Relaxed structures: bilayer TaNiTe3

The layers stand free in vacuum.

The bilayer (4 Ni, 4 Ta and 12 Te atoms), relaxed in r2SCAN+rVV10:
20
Lattice="3.6374 0 0 0 10.2185 0 0 0 25.92" pbc="T T F"
Te 2.728 7.677 7.365
Te 2.728 1.034 7.936
Te 0.909 4.429 8.017
Ta 0.909 7.045 9.326
Ni 2.728 9.159 9.393
Ni 0.909 0.973 9.673
Ta 2.728 3.103 9.736
Te 2.728 5.719 11.048
Te 0.909 9.107 11.126
Te 0.909 2.472 11.681
Te 2.728 0.329 14.239
Te 2.728 3.912 14.794
Te 0.909 7.3 14.872
Ni 2.728 1.827 16.247
Ta 0.909 9.916 16.184
Ni 0.909 3.86 16.527
Ta 2.728 5.974 16.594
Te 2.728 8.59 17.903
Te 0.909 1.767 17.984
Te 0.909 5.341 18.555

One layer alone (2 Ni, 2 Ta and 6 Te atoms), relaxed in r2SCAN+rVV10:
10
Lattice="3.6374 0 0 0 10.2185 0 0 0 25.92" pbc="T T F"
Te 2.728 0.351 14.212
Te 2.728 3.904 14.788
Te 0.909 7.3 14.906
Ta 0.909 9.937 16.169
Ni 2.728 1.821 16.252
Ni 0.909 3.855 16.528
Ta 2.728 5.957 16.611
Te 2.728 8.594 17.874
Te 0.909 1.772 17.992
Te 0.909 5.325 18.568
